Relaxed structures: Pm-3m BaZrO3(110) on R-3 Ba2BiSbO6(11-20)

2 cells of BaZrO3(110) on 1 of Ba2BiSbO6(11-20), with [1-10] along [1-10-1]; the film is strained by +2.2% and +0.9% in the plane and −0.9% along its normal. The learned potential PET-MAD placed the film on the substrate, for up to three pairs of terminations. DFT then relaxed up to 6 Å on each side of the interface, with the rest of the substrate held and the rest of the film rigid, and the same atoms of each slab alone.

The interface (26 Ba, 6 Bi, 78 O, 6 Sb and 14 Zr atoms), relaxed in r2SCAN+rVV10:
130
Lattice="6.0145 0 0 -0.1034 8.5416 0 0 0 51.2" pbc="T T F"
O 0.68 4.296 6.663
O 4.237 8.514 6.703
Bi 2.514 4.289 7.538
Ba 5.656 2.16 7.636
Ba 5.61 6.386 7.712
O 2.742 2.007 7.844
Sb 2.897 0.021 7.932
O 2.642 6.573 7.996
O 1.027 0.048 8.512
O 4.695 4.133 9.241
O 1.593 4.222 9.52
O 3.909 0.083 9.599
O -0.076 6.296 10.523
Sb 5.953 4.305 10.72
Bi 5.972 0.004 10.766
Ba 2.975 2.303 10.752
Ba 2.892 6.33 10.774
O 0.01 2.326 10.983
O 4.415 4.459 11.998
O 1.647 8.325 12.244
O 1.205 4.488 12.286
O 4.451 8.354 12.531
O 3.004 1.977 13.494
Sb 3.007 0 13.781
Ba 5.979 2.129 13.781
Bi 2.956 4.271 13.781
Ba -0.068 6.413 13.781
O 2.907 6.564 14.069
O 1.46 0.188 15.031
O 4.264 0.217 15.319
O 4.706 4.054 15.277
O 1.496 4.083 15.564
O -0.055 6.248 16.527
Bi 0 0 16.814
Ba 2.991 2.142 16.814
Sb -0.052 4.271 16.814
Ba 2.92 6.4 16.814
O 5.966 2.294 17.102
O 4.415 4.459 18.064
O 1.647 8.325 18.31
O 1.205 4.488 18.352
O 4.451 8.354 18.597
O 3.012 1.99 19.544
Sb 3 0.004 19.837
Bi 2.939 4.276 19.841
Ba 5.95 2.132 19.861
Ba -0.067 6.428 19.884
O 2.904 6.556 20.124
O 1.447 0.185 21.039
O 4.219 0.214 21.372
O 4.625 4.11 21.482
O 1.429 4.108 21.602
O -0.047 6.203 22.819
Bi 0.004 0.003 22.885
Ba 2.978 2.137 22.884
Sb -0.042 4.237 22.942
Ba 2.939 6.389 22.886
O 5.973 2.277 23.162
O 4.464 4.344 24.322
O 1.599 8.44 24.319
O 1.376 4.342 24.409
O 4.504 8.445 24.584
O 2.987 2.142 25.804
Ba 5.987 2.123 25.903
Zr 2.958 4.27 25.863
Ba -0.065 6.401 25.861
Zr 2.921 8.528 25.88
O 2.935 6.375 25.957
O 1.45 0.023 27.297
O 1.489 4.221 27.34
O 4.487 4.223 27.291
O 4.455 0.031 27.424
O -0.016 2.132 28.835
Ba 2.987 2.12 28.807
Zr -0.04 4.255 28.805
O -0.07 6.389 28.783
Ba 2.938 6.403 28.806
Zr 5.909 8.536 28.806
O 1.458 4.261 30.272
O 4.466 4.261 30.272
O 1.407 8.531 30.272
O 4.414 8.531 30.272
Ba -0.019 2.125 31.741
O 2.988 2.125 31.741
Zr 2.962 4.261 31.741
Ba -0.071 6.396 31.741
O 2.936 6.396 31.741
Zr 2.91 8.531 31.741
O 1.458 4.261 33.211
O 4.466 4.261 33.211
O 1.407 8.531 33.211
O 4.414 8.531 33.211
O -0.019 2.125 34.681
Ba 2.988 2.125 34.681
Zr -0.045 4.261 34.681
O -0.071 6.396 34.681
Ba 2.936 6.396 34.681
Zr -0.097 8.531 34.681
O 1.458 4.261 36.151
O 4.466 4.261 36.151
O 1.407 8.531 36.151
O 4.414 8.531 36.151
Ba -0.019 2.125 37.621
O 2.988 2.125 37.621
Zr 2.962 4.261 37.621
Ba -0.071 6.396 37.621
O 2.936 6.396 37.621
Zr 2.91 8.531 37.621
O 1.458 4.261 39.091
O 4.466 4.261 39.091
O 1.407 8.531 39.091
O 4.414 8.531 39.091
Ba 2.997 2.122 40.523
Ba 2.945 6.393 40.523
O 5.985 2.129 40.573
Zr -0.012 4.264 40.578
O 5.934 6.399 40.573
Zr -0.064 8.535 40.578
O 4.244 4.261 41.808
O 4.192 8.531 41.808
O 1.303 -0.001 42.209
O 1.251 4.27 42.209
O 2.844 2.129 43.532
Zr 3.181 4.259 43.451
O 2.793 6.4 43.532
Zr 3.129 8.53 43.451
Ba 0.013 2.138 43.562
Ba -0.038 6.409 43.562
O 4.818 0.001 44.528
O 4.766 4.272 44.528

The strained slab of Pm-3m BaZrO3(110) alone (14 Ba, 42 O and 14 Zr atoms), relaxed in r2SCAN+rVV10:
70
Lattice="6.0145 0 0 -0.1034 8.5416 0 0 0 33.6" pbc="T T F"
O 1.169 4.262 6.946
O 4.698 8.531 6.946
Ba -0.021 2.126 7.941
Ba -0.074 6.397 7.936
O 2.984 2.125 8.038
Zr 2.725 4.262 8.062
O 2.935 6.396 8.055
Zr 3.142 8.532 8.062
O 4.69 4.257 9.243
O 1.177 8.532 9.243
O 1.671 4.253 9.708
O 4.196 8.539 9.708
O -0.021 2.125 10.924
Zr 5.943 4.261 10.914
O -0.074 6.395 10.919
Zr -0.076 8.534 10.915
Ba 2.985 2.127 10.966
Ba 2.933 6.397 10.973
O 1.456 4.26 12.398
O 4.463 4.26 12.398
O 1.404 8.531 12.398
O 4.412 8.531 12.398
Ba -0.022 2.124 13.868
O 2.986 2.124 13.868
Zr 2.96 4.26 13.868
Ba -0.073 6.395 13.868
O 2.934 6.395 13.868
Zr 2.908 8.531 13.868
O 1.456 4.26 15.338
O 4.463 4.26 15.338
O 1.404 8.531 15.338
O 4.412 8.531 15.338
O -0.022 2.124 16.808
Ba 2.986 2.124 16.808
Zr -0.048 4.26 16.808
O -0.073 6.395 16.808
Ba 2.934 6.395 16.808
Zr -0.099 8.531 16.808
O 1.456 4.26 18.278
O 4.463 4.26 18.278
O 1.404 8.531 18.278
O 4.412 8.531 18.278
Ba -0.022 2.124 19.747
O 2.986 2.124 19.747
Zr 2.96 4.26 19.747
Ba -0.073 6.395 19.747
O 2.934 6.395 19.747
Zr 2.908 8.531 19.747
O 1.456 4.26 21.217
O 4.463 4.26 21.217
O 1.404 8.531 21.217
O 4.412 8.531 21.217
Ba 2.995 2.121 22.65
Ba 2.943 6.392 22.65
O 5.983 2.128 22.699
Zr -0.014 4.263 22.704
O 5.931 6.399 22.699
Zr -0.066 8.534 22.704
O 4.242 4.26 23.934
O 4.19 8.53 23.934
O 1.249 4.269 24.336
O 1.197 8.54 24.336
Zr 3.178 4.258 25.578
Zr 3.127 8.529 25.578
Ba 0.011 2.137 25.688
O 2.842 2.129 25.658
Ba -0.041 6.408 25.688
O 2.79 6.399 25.658
O 4.816 0.001 26.655
O 4.764 4.271 26.655

The interface (26 Ba, 6 Bi, 78 O, 6 Sb and 14 Zr atoms), relaxed in r2SCAN+rVV10:
130
Lattice="6.0145 0 0 -0.1034 8.5416 0 0 0 51.2" pbc="T T F"
O 5.295 4.296 6.627
O 1.667 0.005 6.696
Bi 3.452 4.273 7.48
Ba 0.333 2.189 7.692
Ba 0.265 6.415 7.733
O 3.272 2.019 7.842
Sb 3.131 0.03 7.905
O 3.193 6.58 7.947
O 4.989 0.059 8.521
O 1.356 4.189 9.43
O 4.432 4.21 9.394
O 2.1 0.081 9.559
O -0.06 6.307 10.563
Ba 2.936 6.304 10.742
Bi 0.088 0.001 10.804
Ba 2.999 2.316 10.756
Sb 5.949 4.313 10.761
O 5.941 2.329 10.994
O 4.415 4.459 12.038
O 1.205 4.488 12.326
O 1.647 8.325 12.284
O 4.451 8.354 12.571
O 3.004 1.977 13.533
Sb 3.007 0 13.821
Ba 5.979 2.129 13.821
Bi 2.956 4.271 13.821
Ba -0.068 6.413 13.821
O 2.907 6.564 14.109
O 1.46 0.188 15.071
O 4.706 4.054 15.316
O 4.264 0.217 15.359
O 1.496 4.083 15.604
O -0.055 6.248 16.566
Bi 0 0 16.854
Ba 2.991 2.142 16.854
Sb -0.052 4.271 16.854
Ba 2.92 6.4 16.854
O 5.966 2.294 17.142
O 4.415 4.459 18.104
O 1.647 8.325 18.349
O 1.205 4.488 18.392
O 4.451 8.354 18.637
O 3.013 1.99 19.586
Sb 3 0.004 19.876
Ba 5.951 2.132 19.901
Bi 2.941 4.277 19.881
Ba -0.067 6.429 19.924
O 2.904 6.555 20.162
O 1.443 0.183 21.076
O 4.216 0.211 21.414
O 4.635 4.117 21.512
O 1.439 4.117 21.648
Bi 0.008 0.006 22.926
Ba 2.981 2.14 22.924
O -0.046 6.207 22.864
Ba 2.941 6.39 22.923
Sb -0.039 4.24 22.981
O 5.976 2.279 23.193
O 1.62 8.451 24.34
O 4.46 4.342 24.354
O 1.372 4.342 24.454
O 4.524 8.46 24.641
O 2.987 2.147 25.849
Ba 5.988 2.128 25.94
Zr 2.959 4.273 25.902
Ba -0.065 6.402 25.902
Zr 2.924 8.531 25.918
O 2.939 6.38 25.988
O 1.442 0.023 27.326
O 4.493 4.231 27.326
O 1.495 4.231 27.382
O 4.446 0.034 27.473
Ba 2.989 2.124 28.846
Zr -0.038 4.261 28.843
O -0.07 6.394 28.823
Ba 2.94 6.407 28.845
Zr 5.909 8.54 28.844
O -0.014 2.137 28.871
O 1.46 4.266 30.31
O 4.467 4.266 30.31
O 1.408 8.536 30.31
O 4.415 8.536 30.31
Ba -0.018 2.13 31.78
O 2.989 2.13 31.78
Zr 2.963 4.266 31.78
Ba -0.07 6.401 31.78
O 2.937 6.401 31.78
Zr 2.912 8.536 31.78
O 1.46 4.266 33.25
O 4.467 4.266 33.25
O 1.408 8.536 33.25
O 4.415 8.536 33.25
O -0.018 2.13 34.72
Ba 2.989 2.13 34.72
Zr -0.044 4.266 34.72
O -0.07 6.401 34.72
Ba 2.937 6.401 34.72
Zr -0.096 8.536 34.72
O 1.46 4.266 36.19
O 4.467 4.266 36.19
O 1.408 8.536 36.19
O 4.415 8.536 36.19
Ba -0.018 2.13 37.66
O 2.989 2.13 37.66
Zr 2.963 4.266 37.66
Ba -0.07 6.401 37.66
O 2.937 6.401 37.66
Zr 2.912 8.536 37.66
O 1.46 4.266 39.129
O 4.467 4.266 39.129
O 1.408 8.536 39.129
O 4.415 8.536 39.129
Ba 2.998 2.127 40.562
O 5.986 2.134 40.611
Zr -0.011 4.269 40.616
Ba 2.946 6.398 40.562
O 5.935 6.404 40.611
Zr -0.062 8.539 40.616
O 4.245 4.265 41.846
O 4.194 8.536 41.846
O 1.304 0.004 42.248
O 1.252 4.275 42.248
Zr 3.182 4.264 43.49
Zr 3.13 8.535 43.49
Ba 0.015 2.143 43.6
O 2.846 2.134 43.57
Ba -0.037 6.413 43.6
O 2.794 6.405 43.57
O 4.819 0.006 44.567
O 4.768 4.277 44.567
